Relaxed surfaces of LiBO2 (P21)

Miller indices refer to the conventional cell with roughly a = 5.8 Å, b = 4.3 Å, c = 3.2 Å, beta = 114.5°. A slab's termination, or an adsorbate's site, needn't be the most stable one. Unless it was free, the lattice is the bulk crystal's, which may come from another functional.

A (001) slab (8 B, 8 Li and 16 O atoms), relaxed in r2SCAN:
32
Lattice="4.351 0 0 0 5.754 0 0 0 24.2528" pbc="T T F"
Li 1.325 0.744 7.356
O 3.164 1.074 7.403
B 3.596 2.314 7.427
O 0.643 2.535 7.367
O 2.817 3.469 7.525
B 1.431 3.638 7.67
O 0.993 4.811 8.106
Li 3.465 5.168 8.254
Li 1.274 5.087 10.044
O 3.157 5.467 10.21
B 3.584 0.943 10.443
O 0.628 1.152 10.468
O 2.803 2.074 10.669
B 1.411 2.269 10.746
O 0.979 3.475 11.081
Li 3.446 3.854 11.244
Li 1.27 3.804 13.009
O 3.155 4.183 13.172
B 3.586 5.39 13.507
O 0.628 5.585 13.584
O 2.804 0.753 13.785
B 1.408 0.961 13.81
O 0.981 2.192 14.043
Li 3.449 2.572 14.209
Li 1.289 2.49 15.999
O 3.168 2.848 16.146
B 3.606 4.02 16.583
O 0.642 4.189 16.728
O 0.989 0.83 16.85
B 1.42 5.344 16.826
Li 3.5 1.161 16.897
O 2.818 5.124 16.886

A (10-2) slab (14 B, 14 Li and 28 O atoms), relaxed in r2SCAN:
56
Lattice="4.351 0 0 0 10.6545 0 0 0 23.9601" pbc="T T F"
O 2.804 8.268 6.721
O 0.629 7.328 6.825
B 1.412 8.487 6.841
B 3.588 7.145 6.995
O 0.985 9.722 7.001
Li 3.487 10.028 7.076
O 3.16 5.974 7.419
Li 1.313 5.668 7.49
Li 1.284 0.092 8.579
O 3.17 0.51 8.583
B 3.605 1.761 8.626
O 0.645 1.968 8.617
O 2.821 2.908 8.689
B 1.429 3.11 8.719
O 0.995 4.357 8.843
Li 3.461 4.771 8.85
O 2.807 8.192 10.199
B 1.414 8.405 10.22
O 0.986 9.657 10.199
Li 3.452 10.07 10.207
B 3.588 7.046 10.336
O 0.632 7.252 10.271
Li 1.277 5.39 10.507
O 3.163 5.807 10.526
Li 1.275 0.024 11.847
O 3.162 0.445 11.849
B 3.593 1.694 11.932
O 0.635 1.901 11.941
O 2.81 2.842 12.019
B 1.417 3.049 12.028
O 0.986 4.298 12.111
Li 3.45 4.719 12.113
O 0.987 9.591 13.434
Li 3.453 10.007 13.453
B 1.413 8.351 13.624
B 3.59 6.992 13.74
O 2.808 8.145 13.689
Li 1.276 5.327 13.753
O 3.162 5.74 13.761
O 0.632 7.205 13.761
O 3.171 0.386 15.117
Li 1.285 10.626 15.11
B 3.604 1.633 15.241
O 0.645 1.835 15.271
O 2.82 2.775 15.343
B 1.429 2.982 15.335
O 0.994 4.232 15.377
Li 3.46 4.651 15.381
O 0.984 9.423 16.541
Li 3.488 9.73 16.471
Li 1.312 5.369 16.884
O 3.16 5.676 16.959
B 1.412 8.253 16.965
B 3.587 6.91 17.119
O 2.804 8.069 17.135
O 0.629 7.129 17.239

A (10-1) slab (8 B, 8 Li and 16 O atoms), relaxed in r2SCAN:
32
Lattice="4.351 0 0 0 5.3813 0 0 0 25.174" pbc="T T F"
O 0.977 4.102 7.201
Li 3.483 4.407 7.226
O 2.799 2.663 7.495
B 1.401 2.896 7.495
O 0.624 1.797 7.863
B 3.587 1.616 7.951
O 3.151 0.462 8.437
Li 1.273 0.078 8.521
O 0.974 4.797 10.341
Li 3.44 5.184 10.251
B 1.404 3.611 10.738
O 2.797 3.397 10.76
B 3.58 2.339 11.211
O 0.621 2.542 11.165
Li 1.262 0.77 11.739
O 3.149 1.167 11.652
Li 3.438 0.431 13.435
O 0.974 0.034 13.522
O 2.797 4.041 14.009
B 1.404 4.244 13.963
B 3.579 2.972 14.436
O 0.621 3.186 14.414
O 3.149 1.786 14.833
Li 1.265 1.399 14.923
O 0.975 0.74 16.737
Li 3.448 1.124 16.653
B 1.412 4.967 17.223
O 2.799 4.785 17.311
B 3.577 3.687 17.679
O 0.623 3.92 17.68
Li 1.308 2.176 17.948
O 3.152 2.48 17.973
